Relaxed point defects in BaSr3Sn4O12 (Pm)

Each is one defect in a periodic cell, named by the atoms that it adds and removes. Nearby atoms may have rearranged, and its site needn't be the most stable one. Unless it was free, the lattice is the bulk crystal's, which may come from another functional.

One O vacancy (Ba4O47Sn16Sr12, charge +2), loosely relaxed in r2SCAN:
79
Lattice="-5.7654 -8.1248 5.7398 5.7654 -8.1248 -5.7398 0.0062 0 11.514" pbc="T T T"
O 5.344 -8.179 -2.817
O 3.099 -8.13 -0.12
Sn 2.886 -10.19 -0.006
Ba 0.005 -8.105 -0.001
Sn 2.877 -6.066 -0.01
Ba 0.004 -0.025 0.002
O 2.521 -4.064 0.132
O 2.51 -12.188 0.17
O -1.25 -13.843 1.317
O -1.249 -10.536 1.318
O 1.584 -9.98 1.63
O 1.573 -6.39 1.559
Sn -0.002 -6.05 2.844
O 0.354 -4.064 2.809
Sr 2.872 -4.064 2.797
Sn -0.003 -2.077 2.843
Sn -0.043 -14.36 2.859
Sn -0.042 -10.019 2.86
O -0.419 -8.074 2.921
Sr 2.937 -8.075 2.901
O 5.477 -8.124 2.916
O -1.513 -13.829 4.168
O -1.514 -10.545 4.168
O -1.558 -5.772 4.183
O -1.557 -2.356 4.184
O 1.282 -14.074 4.355
O 1.282 -10.307 4.355
O 1.352 -6.23 4.379
O -2.668 -8.122 5.62
O 3.074 -8.136 5.572
Sr -0.026 -4.065 5.618
Sn -2.889 -10.186 5.731
Sn 2.888 -10.191 5.738
Sn -2.88 -6.062 5.735
Sn 2.883 -6.07 5.748
Sr 0.015 -12.19 5.786
Ba 0.032 -8.11 5.802
O 2.596 -12.188 5.92
O 2.525 -4.064 5.857
O -1.305 -5.876 7.043
O -1.305 -2.252 7.043
O -1.353 -14.019 7.077
O -1.352 -10.359 7.077
O -4.191 -9.861 7.301
O 1.57 -9.907 7.292
O 1.642 -6.366 7.346
O -4.184 -6.273 7.369
O 0.315 -12.188 8.533
Sr -2.781 -4.062 8.537
Sn 0.001 -14.205 8.602
Sn 0.001 -10.171 8.603
Sr -2.83 -8.173 8.642
Sn 0.016 -6.08 8.597
O 0.287 -4.063 8.573
Sr 2.809 -4.063 8.551
Sn 0.017 -2.047 8.598
Sr 2.787 -8.202 8.736
O -0.29 -8.127 8.656
O -1.548 -5.83 9.929
O -1.548 -2.298 9.929
O -1.534 -13.936 9.96
O -1.535 -10.442 9.959
O 1.358 -14.33 10.142
O -4.413 -10.023 10.119
O 1.359 -10.046 10.142
O 1.374 -6.22 10.13
Sr -0.007 -12.188 11.259
O -2.69 -8.116 11.314
Sr -0.022 -4.063 11.415
Sn -2.882 -10.182 11.488
Ba -5.733 -8.14 11.541
Sn -2.878 -6.061 11.477
O -1.314 -5.868 12.799
O -1.314 -2.26 12.8
O -4.194 -6.345 13.033
O -4.123 -9.887 13.086
Sr -2.867 -4.064 14.264
Sr -2.977 -8.051 14.477
O -4.392 -10.033 15.871

One O vacancy (Ba4O47Sn16Sr12, charge +1, atomic moments summing to 0.7 μB), loosely relaxed in r2SCAN:
79
Lattice="-5.7654 -8.1248 5.7398 5.7654 -8.1248 -5.7398 0.0062 0 11.514" pbc="T T T"
Sr 2.817 -8.161 -2.771
O 5.395 -8.111 -2.827
O 3.107 -8.127 -0.122
Sn 2.888 -10.183 -0.01
Ba 0.015 -8.13 0.015
Sn 2.87 -6.066 -0.005
O 2.522 -12.188 0.137
O 2.494 -4.063 0.152
O 1.606 -9.959 1.607
O 1.585 -6.393 1.574
Sn 0 -6.082 2.847
O 0.326 -4.064 2.8
Sr 2.865 -4.064 2.796
Sn 0 -2.045 2.847
Sn -0.027 -14.231 2.853
Sn -0.027 -10.145 2.853
O -0.37 -8.141 2.913
Sr 2.892 -8.105 2.928
O 5.441 -8.128 2.91
Sr -2.949 -8.091 2.969
O -1.544 -13.843 4.19
O -1.545 -10.533 4.189
O -1.559 -5.796 4.172
O -1.559 -2.331 4.172
O 1.318 -14.123 4.391
O 1.318 -10.256 4.391
O 1.343 -6.223 4.384
O 1.343 -1.904 4.384
O -2.659 -8.125 5.618
O 3.085 -8.132 5.574
Sr -0.033 -4.063 5.611
Sn -2.895 -10.186 5.735
Sn 2.894 -10.182 5.748
Sn -2.877 -6.069 5.73
Sn 2.876 -6.071 5.742
Sr 0.006 -12.188 5.771
Ba -5.751 -8.122 5.755
Ba 0.037 -8.138 5.768
O 2.502 -4.064 5.841
O 2.601 -12.189 5.951
O -1.297 -5.867 7.034
O -1.296 -2.26 7.034
O -1.342 -14.01 7.068
O -1.342 -10.368 7.068
O -4.181 -9.859 7.313
O 1.589 -9.89 7.316
O 1.627 -6.373 7.343
O -4.159 -6.293 7.347
O 0.326 -12.189 8.54
Sr -2.807 -4.064 8.529
Sr 2.832 -4.064 8.531
Sn 0.002 -14.209 8.603
Sn 0.001 -10.168 8.602
O -0.325 -8.124 8.65
Sn 0.012 -6.079 8.601
O 0.32 -4.064 8.572
Sn 0.012 -2.049 8.601
Sr -2.874 -8.146 8.668
O -1.544 -13.928 9.942
O -1.544 -10.449 9.942
O -1.551 -5.804 9.929
O -1.551 -2.323 9.929
O 1.356 -14.33 10.144
O 1.356 -10.047 10.144
O 1.357 -6.227 10.143
Sr -0.02 -12.189 11.278
O -2.68 -8.121 11.314
Sr -0.036 -4.064 11.41
Sn -2.889 -10.181 11.481
Ba -5.728 -8.116 11.508
Sn -2.871 -6.07 11.488
O -1.287 -13.886 12.796
O -1.287 -10.491 12.796
O -1.302 -5.897 12.801
O -1.302 -2.231 12.801
O -4.138 -9.88 13.083
O -4.177 -6.363 13.056
Sr -2.87 -4.064 14.281
O -4.409 -10.026 15.883

One Ba vacancy (Ba3O48Sn16Sr12, charge -2), loosely relaxed in r2SCAN:
79
Lattice="-5.7654 -8.1248 5.7398 5.7654 -8.1248 -5.7398 0.0062 0 11.514" pbc="T T T"
Sr 2.881 -8.128 -2.798
O 5.414 -8.126 -2.793
O 3.102 -8.126 -0.142
Sn 2.886 -10.183 -0.01
Ba 0.012 -8.125 0.024
Sn 2.886 -6.069 -0.01
O 2.511 -12.192 0.087
O 2.513 -4.059 0.087
O 1.61 -9.876 1.585
O 1.611 -6.377 1.586
Sn 0.003 -14.231 2.79
Sn -0.005 -10.177 2.849
O 5.375 -8.126 2.775
Sn -0.004 -6.074 2.849
Sr 2.868 -4.038 2.76
Sn 0.002 -2.021 2.79
O 0.337 -12.188 2.852
O -0.373 -8.125 2.872
O 0.339 -4.063 2.85
Sr -2.968 -8.125 3.032
Sr 2.872 -8.126 3.012
O -1.559 -13.938 4.166
O -1.57 -10.443 4.172
O -1.569 -5.806 4.172
O -1.559 -2.315 4.166
O 1.32 -14.351 4.409
O 1.348 -10.015 4.394
O 1.348 -6.236 4.395
O 1.319 -1.902 4.41
Sr -0.022 -12.192 5.592
O -2.577 -8.126 5.641
O 3.085 -8.127 5.614
Sr -0.021 -4.059 5.594
Sn 2.94 -10.151 5.744
Sn -2.929 -10.14 5.737
Sn -2.929 -6.111 5.737
Sn 2.94 -6.102 5.745
Ba 0.045 -8.125 5.785
O 2.511 -12.18 5.854
O 2.512 -4.073 5.855
O -1.302 -13.94 7.034
O -1.286 -10.422 7.009
O -1.286 -5.83 7.009
O -1.302 -2.311 7.034
O 1.627 -9.881 7.342
O 1.629 -6.372 7.343
O -4.062 -9.973 7.417
O -4.062 -6.277 7.417
Sr -2.899 -4.088 8.501
Sr 2.885 -4.058 8.538
Sn -0.007 -14.234 8.641
O 0.347 -12.196 8.594
Sn 0.005 -10.183 8.586
O -0.356 -8.126 8.637
Sn 0.005 -6.068 8.585
O 0.347 -4.056 8.591
Sn -0.007 -2.018 8.641
Sr -2.923 -8.125 8.705
O -1.59 -13.863 9.893
O -1.558 -10.446 9.923
O -1.559 -5.806 9.922
O -1.589 -2.389 9.893
O 1.364 -1.914 10.132
O 1.34 -10.015 10.15
O 1.337 -6.233 10.153
O -2.648 -8.126 11.344
Sr -0.022 -12.22 11.354
Sr -0.02 -4.032 11.354
Sn -2.893 -10.184 11.488
Ba -5.752 -8.126 11.517
Sn -2.892 -6.068 11.488
O -1.336 -13.855 12.83
O -1.288 -10.42 12.772
O -1.288 -5.832 12.773
O -1.339 -2.4 12.832
O -4.146 -9.884 13.095
O -4.147 -6.367 13.093
Sr -2.881 -4.07 14.278
O -4.398 -6.213 15.869

One Sr vacancy (Ba4O48Sn16Sr11, charge -2), loosely relaxed in r2SCAN:
79
Lattice="-5.7654 -8.1248 5.7398 5.7654 -8.1248 -5.7398 0.0062 0 11.514" pbc="T T T"
O 5.357 -8.121 -2.857
O 3.126 -8.122 -0.128
Sn 2.891 -10.178 -0.022
Ba 0.008 -8.121 0.005
Sn 2.891 -6.066 -0.021
O 2.559 -12.186 0.087
O 2.557 -4.058 0.09
O 1.618 -9.884 1.583
O 1.619 -6.361 1.584
Sn 0.026 -14.224 2.846
O 0.339 -12.178 2.829
Sn -0.003 -10.172 2.845
Sn -0.002 -6.071 2.844
O 0.339 -4.065 2.827
Sn 0.027 -2.018 2.847
O -0.34 -8.122 2.872
O 5.421 -8.122 2.879
Sr 2.86 -8.123 2.985
O -1.564 -13.924 4.153
O -1.553 -10.456 4.178
O -1.551 -5.788 4.179
O -1.567 -2.319 4.15
O 1.34 -9.99 4.397
O 1.34 -6.254 4.397
O 1.263 -14.236 4.473
O 1.261 -2.009 4.475
O -2.658 -8.122 5.482
Sr -0.003 -12.195 5.611
O 3.129 -8.123 5.635
Sr -0.004 -4.045 5.609
Sn 2.888 -10.178 5.749
Sn -2.876 -10.146 5.747
Sn -2.877 -6.098 5.747
Sn 2.888 -6.067 5.749
Ba -5.711 -8.118 5.79
Ba -0.01 -8.125 5.815
O 2.538 -12.181 5.862
O 2.537 -4.064 5.863
O -1.301 -13.959 7.029
O -1.281 -10.438 7.014
O -1.28 -5.805 7.014
O -1.301 -2.285 7.028
O -4.243 -10.01 7.234
O -4.244 -6.23 7.233
O 1.606 -9.908 7.333
O 1.604 -6.337 7.331
Sr 2.885 -12.188 8.52
Sr -2.883 -12.14 8.505
Sr -2.884 -4.103 8.505
Sr 2.885 -4.057 8.52
Sn 0.01 -14.188 8.596
O 0.348 -12.177 8.579
Sn -0.028 -10.159 8.609
Sn -0.027 -6.086 8.61
O 0.348 -4.068 8.579
Sn 0.011 -2.056 8.595
O -0.134 -8.122 8.676
Sr 2.806 -8.122 8.726
O -1.568 -13.936 9.91
O -1.568 -2.307 9.909
O -1.496 -10.544 9.987
O -1.497 -5.701 9.986
O 1.349 -14.34 10.138
O 1.347 -1.905 10.141
O 1.348 -10.037 10.161
O 1.349 -6.207 10.16
Sr 0.013 -12.214 11.408
Sn -2.876 -10.16 11.443
Sn -2.875 -6.085 11.442
Sr 0.011 -4.032 11.406
Ba -5.716 -8.126 11.495
O -2.644 -8.122 11.576
O -1.314 -13.962 12.801
O -1.305 -10.416 12.798
O -1.306 -5.828 12.798
O -1.311 -2.281 12.799
O -4.151 -9.914 13.076
O -4.154 -6.33 13.072
Sr -2.891 -8.121 14.392

One Sn vacancy (Ba4O48Sn15Sr12, charge -4), loosely relaxed in r2SCAN:
79
Lattice="-5.7654 -8.1248 5.7398 5.7654 -8.1248 -5.7398 0.0062 0 11.514" pbc="T T T"
O 5.328 -8.138 -2.909
Sr 2.828 -8.178 -2.686
O 1.205 -14.203 -1.197
O 3.189 -8.104 -0.128
Sn 2.888 -10.158 -0.002
Sn 2.876 -6.064 -0.002
O 2.417 -4.077 0.15
O 2.601 -12.169 0.251
O -1.212 -2.303 1.229
O -1.194 -5.872 1.385
O 1.564 -9.833 1.536
O 1.697 -6.39 1.653
Sn -0.05 -14.205 2.81
O 0.332 -12.174 2.772
Sn -0.01 -10.179 2.842
Sr 2.868 -8.196 2.937
O -0.337 -8.147 2.897
Sn 0.058 -6.06 2.881
Sn 0.01 -2.044 2.857
O 5.413 -8.108 2.994
O 0.438 -4.042 2.995
O -1.634 -13.902 4.127
O -1.622 -5.79 4.136
O -1.653 -2.357 4.087
O -1.547 -10.518 4.198
O 1.245 -14.29 4.29
O 1.364 -9.957 4.347
O 1.297 -6.319 4.469
O 1.249 -1.86 4.477
O -2.723 -8.15 5.421
O 3.204 -8.113 5.595
Sr -0.13 -4.016 5.616
Sr 0.228 -12.371 5.679
O 2.648 -12.068 5.74
Sn -2.902 -10.198 5.724
Sn 2.906 -10.125 5.737
Sn -2.89 -6.079 5.723
Sn 2.877 -6.078 5.749
Ba -5.651 -8.167 5.778
Ba -0.061 -8.212 5.764
O 2.414 -4.09 5.908
O -1.204 -5.96 6.885
O -1.319 -13.911 7.04
O -1.273 -10.489 6.993
O -1.223 -2.131 6.954
O 1.629 -9.854 7.348
O -4.116 -6.401 7.332
O -4.06 -9.827 7.421
O 1.684 -6.459 7.367
Sr -2.85 -12.135 8.437
O 0.333 -4.073 8.418
Sn 0.036 -6.102 8.523
O 0.356 -12.142 8.633
Sn -0.005 -10.171 8.607
O -0.362 -8.172 8.596
Sn 0.007 -2.044 8.598
Sn -0.036 -14.168 8.675
Sr -2.973 -4.274 8.854
Sr -2.922 -7.895 9.06
O -1.453 -5.91 9.794
O -1.592 -2.3 9.833
O -1.649 -13.858 9.897
O -1.574 -10.513 9.935
O 1.357 -6.241 10.141
O 1.302 -9.948 10.202
O 1.234 -2.083 10.247
Sr -0.288 -4.234 11.292
Sr 0.073 -12.122 11.412
Sn -2.906 -10.236 11.508
O -2.691 -8.275 11.498
Ba -0.136 -7.994 11.528
Ba -5.568 -7.959 11.592
O -1.268 -13.922 12.722
O -1.316 -10.495 12.815
O -4.109 -9.9 13.19
O -4.285 -6.219 13.175
Sr -2.844 -4.251 13.936
Sr -2.812 -7.871 14.091
Sr -2.908 -12.138 14.319

One Sn vacancy (Ba4O48Sn15Sr12, charge -3, atomic moments summing to 0.9 μB), loosely relaxed in r2SCAN:
79
Lattice="-5.7654 -8.1248 5.7398 5.7654 -8.1248 -5.7398 0.0062 0 11.514" pbc="T T T"
O 5.335 -8.136 -2.905
Sr 2.831 -8.19 -2.69
O 3.184 -8.107 -0.121
Sn 2.89 -10.165 -0.006
Sn 2.876 -6.067 0
O 2.423 -4.078 0.142
O 2.603 -12.177 0.261
O -1.224 -2.312 1.237
O -1.212 -5.875 1.391
O 1.564 -9.848 1.534
O 1.687 -6.386 1.642
Sn -0.072 -14.208 2.803
O 0.318 -12.182 2.789
Sn -0.008 -10.181 2.842
Sr 2.864 -8.198 2.938
O -0.319 -8.148 2.898
Sn 0.064 -6.062 2.883
Sn 0.007 -2.046 2.859
O 5.424 -8.099 2.985
O 0.432 -4.044 2.981
O -1.617 -13.903 4.144
O -1.612 -5.795 4.136
O -1.648 -2.361 4.091
O -1.538 -10.509 4.209
O 1.269 -14.299 4.264
O 1.362 -9.976 4.351
O 1.305 -6.318 4.462
O 1.263 -1.854 4.465
O -2.731 -8.145 5.427
O 3.198 -8.116 5.592
Sr -0.119 -4.019 5.62
Sr 0.188 -12.326 5.66
O 2.643 -12.077 5.736
Sn -2.905 -10.198 5.727
Sn 2.911 -10.124 5.734
Sn -2.885 -6.076 5.722
Sn 2.873 -6.082 5.749
Ba -5.673 -8.167 5.777
Ba -0.054 -8.196 5.76
O 2.42 -4.091 5.908
O -1.217 -5.964 6.904
O -1.31 -13.91 7.033
O -1.275 -10.478 6.998
O -1.223 -2.127 6.954
O 1.625 -9.87 7.339
O -4.133 -6.393 7.333
O -4.068 -9.823 7.414
O 1.68 -6.461 7.367
Sr -2.854 -12.129 8.438
O 0.328 -4.075 8.416
Sn 0.046 -6.107 8.53
O 0.356 -12.143 8.631
Sn -0.001 -10.171 8.609
O -0.355 -8.171 8.604
Sn 0.005 -2.045 8.597
Sn -0.055 -14.157 8.671
Sr -2.98 -4.256 8.852
Sr -2.913 -7.922 9.027
O -1.465 -5.908 9.796
O -1.587 -2.302 9.838
O -1.643 -13.849 9.904
O -1.573 -10.49 9.939
O 1.354 -6.245 10.148
O 1.303 -9.951 10.203
O 1.242 -2.077 10.235
O 1.229 -14.218 10.29
Sr -0.261 -4.212 11.286
Sr 0.074 -12.123 11.415
Sn -2.907 -10.242 11.507
O -2.706 -8.264 11.509
Ba -0.125 -8.014 11.541
Ba -5.583 -7.975 11.586
O -1.279 -13.92 12.723
O -1.32 -10.484 12.819
O -4.115 -9.886 13.177
O -4.269 -6.221 13.187
Sr -2.846 -4.235 13.964
Sr -2.785 -7.884 14.113
Sr -2.907 -12.138 14.319

One interstitial O atom (Ba4O49Sn16Sr12, charge -2), loosely relaxed in r2SCAN:
81
Lattice="-5.7654 -8.1248 5.7398 5.7654 -8.1248 -5.7398 0.0062 0 11.514" pbc="T T T"
Sr 3.024 -8.124 -2.917
O 5.596 -8.173 -2.743
O 3.041 -8.131 -0.254
Sn 2.891 -10.18 -0.058
Ba 0.034 -8.136 0.025
Sn 2.892 -6.076 -0.022
O 2.655 -12.202 0.071
O 2.587 -4.073 0.247
O 1.551 -10.018 1.49
O 1.596 -6.379 1.529
O -0.758 -12.218 1.864
O 0.233 -4.068 2.551
Sn 0.008 -13.934 2.804
Sn 0.01 -10.507 2.803
Sr -2.711 -8.14 2.798
Sn 0.021 -6.086 2.834
Sr 2.827 -4.076 2.843
Sn 0.019 -2.049 2.832
Sr 2.741 -8.219 2.913
O -0.148 -8.084 2.989
O 5.398 -8.142 3.006
O 0.922 -12.218 3.595
O -1.497 -13.881 4.241
O -1.523 -10.525 4.215
O -1.497 -5.77 4.196
O -1.521 -2.371 4.168
O 1.369 -9.866 4.334
O 1.411 -5.944 4.362
O 1.392 -2.187 4.381
O -2.73 -8.147 5.45
O 3.057 -8.121 5.426
Sn -2.88 -10.196 5.712
Sn 2.851 -10.178 5.684
Ba 0.016 -8.117 5.698
Sn -2.879 -6.099 5.679
Sr 0.023 -4.076 5.69
Ba 0.022 -0.032 5.708
Sr -0.022 -12.196 5.794
Ba -5.745 -8.135 5.754
Sn 2.927 -6.083 5.776
O 2.606 -12.198 6.014
O 2.596 -4.075 6.05
O -1.327 -10.281 7.049
O -1.356 -2.159 7.045
O -1.342 -14.095 7.072
O -1.391 -6.014 7.077
O 4.307 -6.484 7.199
O -4.23 -6.286 7.212
O -4.159 -9.878 7.281
O 1.577 -9.845 7.288
O 1.521 -6.429 7.273
O 0.199 -4.077 8.32
O 0.321 -12.196 8.431
Sr -2.672 -4.077 8.41
Sn 0 -14.249 8.58
Sn 0.001 -10.149 8.578
Sn 0.003 -6.114 8.593
Sr 2.783 -4.087 8.619
Sn 0 -2.036 8.592
Sr -2.998 -8.075 8.658
O -0.357 -8.131 8.758
O -1.517 -2.406 9.941
O -1.467 -13.847 9.996
O -1.485 -10.548 9.977
O -1.488 -5.738 9.968
O 1.386 -14.228 10.076
O 1.373 -10.155 10.093
O -4.358 -6.44 10.052
O 1.378 -6.016 10.108
O 1.337 -2.155 10.139
Sr 0.102 -12.193 11.191
O -2.689 -8.155 11.199
Sn -2.911 -6.093 11.426
Sn -2.835 -10.196 11.519
Sr -0.044 -4.068 11.454
O -1.38 -6.038 12.823
O -1.359 -2.108 12.798
O -1.424 -9.814 12.924
O -4.214 -9.846 13.044
O -4.204 -6.424 13.014
Sr -2.868 -4.085 14.275

One interstitial O atom (Ba4O49Sn16Sr12, charge -1, atomic moments summing to 0.9 μB), loosely relaxed in r2SCAN:
81
Lattice="-5.7654 -8.1248 5.7398 5.7654 -8.1248 -5.7398 0.0062 0 11.514" pbc="T T T"
Sr 2.999 -8.132 -2.919
O 5.597 -8.164 -2.735
O 3.037 -8.137 -0.269
Sn 2.886 -10.182 -0.057
Ba 0.034 -8.126 -0.01
Sn 2.888 -6.089 -0.02
O 2.647 -12.201 0.093
O 2.617 -4.075 0.234
O 1.55 -9.987 1.5
O 1.599 -6.399 1.543
O -0.668 -12.205 1.969
O 0.24 -4.076 2.535
Sn -0.005 -14.095 2.82
Sn -0.004 -10.313 2.821
Sr -2.757 -8.14 2.808
Sn 0.022 -6.089 2.837
Sr 2.837 -4.079 2.826
Sn 0.022 -2.062 2.836
Sr 2.801 -8.212 2.911
O -0.161 -8.113 3.003
O 5.429 -8.145 2.999
O 0.785 -12.203 3.453
O -1.508 -13.904 4.226
O -1.524 -10.497 4.21
O -1.503 -5.779 4.185
O -1.519 -2.37 4.168
O 1.374 -9.921 4.349
O 1.392 -5.927 4.378
O 1.379 -2.222 4.39
O 3.049 -8.123 5.433
O -2.733 -8.14 5.459
Sn -2.88 -10.186 5.717
Sn 2.863 -10.178 5.697
Ba -5.735 -8.146 5.728
Ba 0.026 -8.113 5.723
Sn -2.881 -6.095 5.682
Sr 0.019 -4.078 5.701
Sr -0.045 -12.199 5.764
Sn 2.92 -6.087 5.764
O 2.576 -12.201 5.957
O 2.708 -4.076 6.096
O -1.321 -10.274 7.043
O -1.334 -14.119 7.059
O -1.388 -6.014 7.077
O -1.369 -2.148 7.058
O 4.323 -6.451 7.179
O -4.23 -6.297 7.226
O -4.155 -9.873 7.293
O 1.588 -9.854 7.296
O 1.536 -6.416 7.28
O 0.203 -4.076 8.325
O 0.306 -12.199 8.416
Sr -2.703 -4.077 8.42
Sn 0.003 -14.243 8.577
Sn 0.003 -10.157 8.576
Sr -2.957 -8.065 8.649
Sn 0.004 -6.106 8.594
Sn 0.004 -2.045 8.593
O -0.333 -8.131 8.742
Sr 2.784 -4.079 8.659
O -1.516 -2.396 9.944
O -1.48 -13.864 9.981
O -1.492 -10.537 9.967
O -1.498 -5.751 9.962
O 1.375 -14.214 10.087
O 1.363 -10.18 10.101
O -4.371 -6.365 10.068
O 1.367 -6.005 10.12
O 1.345 -2.155 10.137
Sr 0.084 -12.197 11.204
O -2.712 -8.154 11.18
Sn -2.901 -6.098 11.435
Sr -0.03 -4.074 11.445
Sn -2.845 -10.19 11.504
Ba -5.735 -8.161 11.464
O -1.372 -6.051 12.825
O -1.354 -2.106 12.805
O -1.425 -9.831 12.906
O -4.215 -9.86 13.034
O -4.19 -6.421 13.022
Sr -2.876 -4.08 14.268

One interstitial Ba atom (Ba5O48Sn16Sr12, charge +2), loosely relaxed in r2SCAN:
81
Lattice="-5.7654 -8.1248 5.7398 5.7654 -8.1248 -5.7398 0.0062 0 11.514" pbc="T T T"
Sr 2.887 -8.126 -2.869
O 5.428 -8.127 -2.633
O 2.92 -8.127 -0.326
Sn 2.824 -10.173 0.008
Sn 2.823 -6.081 0.008
Ba 5.62 -8.129 0.244
O 2.695 -12.167 0.36
O 2.695 -4.087 0.36
O 4.351 -10.084 1.393
O 4.351 -6.171 1.392
O 1.562 -9.839 1.583
O 1.563 -6.415 1.584
O 0.265 -12.201 2.568
O 0.265 -4.052 2.568
Sn -0.014 -10.196 2.842
Sr 2.946 -8.127 2.848
Sn -0.014 -6.058 2.842
Sn -0.082 -14.146 2.874
Sr 2.809 -12.188 2.875
Sr 2.809 -4.064 2.875
Sn -0.082 -2.108 2.874
O -0.262 -8.127 3
O 5.589 -8.127 3.097
O -1.612 -10.533 4.102
O -1.612 -5.721 4.103
O -1.623 -13.872 4.196
O -1.623 -2.383 4.196
O 1.319 -10.294 4.41
O 1.319 -5.96 4.41
O 1.192 -14.059 4.562
O 1.192 -2.195 4.562
O -2.79 -8.127 5.307
O 2.985 -8.127 5.439
Sn -2.915 -10.27 5.646
Ba 0.279 -8.128 5.588
Sn -2.916 -5.984 5.646
Sr -0.084 -12.183 5.726
Sr -0.084 -4.069 5.727
Sn 2.894 -10.178 5.755
Ba -5.71 -8.126 5.769
Sn 2.894 -6.076 5.755
O 2.706 -12.165 6.033
O 2.707 -4.089 6.033
O -1.19 -10.191 6.88
O -1.19 -6.063 6.88
O 1.646 -9.921 7.363
O -4.079 -9.812 7.377
O -4.079 -6.442 7.378
O 1.646 -6.332 7.362
Sr -1.988 -8.127 7.469
O 0.079 -12.183 8.334
O 0.079 -4.071 8.334
Sr 2.735 -12.158 8.597
Sn 0.021 -10.204 8.618
Sn 0.021 -6.05 8.619
Sr 2.735 -4.096 8.597
Sn -0.043 -14.185 8.66
O 0.02 -8.127 8.735
Sn -0.043 -2.069 8.66
Ba -3.656 -8.128 9.465
O -1.695 -10.243 9.854
O -1.696 -6.011 9.854
O -1.57 -13.874 9.971
O -1.569 -2.38 9.972
O 1.248 -13.991 10.232
O 1.263 -10.38 10.208
O 1.263 -5.874 10.208
O 1.248 -2.263 10.233
Sr -0.069 -12.188 11.507
Ba -0.006 -8.125 11.518
Sr -0.069 -4.068 11.507
Sn -2.901 -10.24 11.604
Sn -2.9 -6.013 11.605
O -2.785 -8.127 11.746
O -1.298 -14.241 12.801
O -1.27 -10.259 12.772
O -1.271 -5.994 12.772
O -1.298 -2.013 12.8
O -4.188 -9.987 13.173
O -4.188 -6.268 13.173
Sr -2.84 -8.127 14.323

One interstitial Sr atom (Ba4O48Sn16Sr13, charge +2), loosely relaxed in r2SCAN:
81
Lattice="-5.7654 -8.1248 5.7398 5.7654 -8.1248 -5.7398 0.0062 0 11.514" pbc="T T T"
O 5.394 -8.148 -2.865
O 2.847 -8.129 -0.387
Sn 2.847 -10.173 -0.028
Ba 0.013 -8.12 0.018
Sn 2.925 -6.127 -0.027
Ba 0.012 -0.032 0.017
O 2.795 -12.202 0.276
Sr 0.882 -4.079 0.865
O 4.393 -6.359 1.384
O 1.587 -9.898 1.584
O 1.601 -6.28 1.599
O 0.218 -12.202 2.684
Sr 2.648 -12.202 2.702
Sn -0.039 -14.233 2.834
Sn -0.039 -10.172 2.835
O -0.371 -8.131 2.875
Sr 2.943 -8.083 2.918
Sn -0.037 -6.129 2.915
Sn -0.037 -2.025 2.913
O 0.361 -4.077 3.117
O 4.015 -10.19 4.017
O -1.609 -13.953 4.14
O -1.605 -10.453 4.144
O -1.623 -5.838 4.137
O -1.621 -2.316 4.137
O 1.23 -14.256 4.438
O 1.232 -10.147 4.437
O 1.372 -6.301 4.388
O -2.919 -8.151 5.351
Sr -0.068 -12.203 5.632
O 2.586 -12.201 5.668
Sn -2.841 -10.152 5.713
Sn 2.814 -10.146 5.746
Ba 0.009 -8.146 5.731
Sn -2.92 -6.107 5.712
Sr -0.128 -4.078 5.679
Ba 0.008 -0.01 5.731
O 3.04 -8.144 5.765
Sn 2.872 -6.094 5.763
O 2.568 -4.075 5.76
O -2.62 -12.201 6.134
O -1.319 -6.237 6.984
O -1.318 -1.919 6.983
O -1.377 -9.916 7.129
O -4.166 -9.999 7.336
O -4.177 -6.383 7.325
O 1.639 -10.04 7.378
O 1.628 -6.233 7.387
O -0.035 -12.2 8.272
O -0.13 -4.076 8.299
Sn 0.006 -14.213 8.618
Sr 2.783 -12.201 8.566
Sn 0.007 -10.186 8.618
Sr 2.855 -8.134 8.592
Sn -0.017 -6.136 8.554
Sr 2.795 -4.076 8.553
Sn -0.015 -2.016 8.552
Sr -2.825 -8.194 8.658
Sr -2.708 -12.197 8.811
O 0.059 -8.139 8.822
O -1.752 -6.086 9.757
O -1.541 -14.055 9.965
O -1.535 -10.347 9.97
O -4.388 -9.975 10.122
O 1.296 -13.979 10.183
O 1.299 -10.425 10.181
O 1.199 -5.721 10.276
O 1.2 -2.433 10.274
Sr -0.901 -4.076 10.588
Sr -0.021 -12.2 11.511
Sn -2.893 -10.181 11.503
O -2.724 -8.132 11.505
Sn -2.951 -6.13 11.485
O -1.218 -5.745 12.697
O -1.219 -2.408 12.696
O -1.333 -14.061 12.795
O -1.336 -10.342 12.8
O -4.138 -10.042 13.125
O -4.125 -6.236 13.119
Sr -2.909 -8.142 14.33
O -5.711 -8.137 14.56
